Relaxed crystal structures

MgBe2Se3 (Cc), relaxed in r2SCAN:
{"group": "Cc", "cell": {"a": 6.624, "b": 11.589, "c": 6.565, "beta": 108.44}, "sites": [["Mg", "4a", 0, 0.0877, 0], ["Be", "4a", 0.0024, 0.4167, 0.9946], ["Be", "4a", 0.4961, 0.2431, 0.9937], ["Se", "4a", 0.3549, 0.3986, 0.0964], ["Se", "4a", 0.3594, 0.2315, 0.6274], ["Se", "4a", 0.4054, 0.0803, 0.1305]]}

CsBeScSe3 (Cmcm), relaxed in r2SCAN:
{"group": "Cmcm", "cell": {"a": 3.888, "b": 16.029, "c": 10.35}, "sites": [["Cs", "4c", 0, 0.2608, 0.25], ["Be", "4c", 0, 0.5372, 0.25], ["Sc", "4a", 0, 0, 0], ["Se", "4c", 0, 0.9519, 0.25], ["Se", "8f", 0, 0.3906, 0.5664]]}

MgBe2Se3 (Cmc21), relaxed in r2SCAN:
{"group": "Cmc2_1", "cell": {"a": 11.529, "b": 6.655, "c": 6.213}, "sites": [["Mg", "4a", 0, 0.175, 0.5], ["Be", "8b", 0.1715, 0.3393, 0.0071], ["Se", "4a", 0, 0.2029, 0.9127], ["Se", "8b", 0.1855, 0.3502, 0.3693]]}
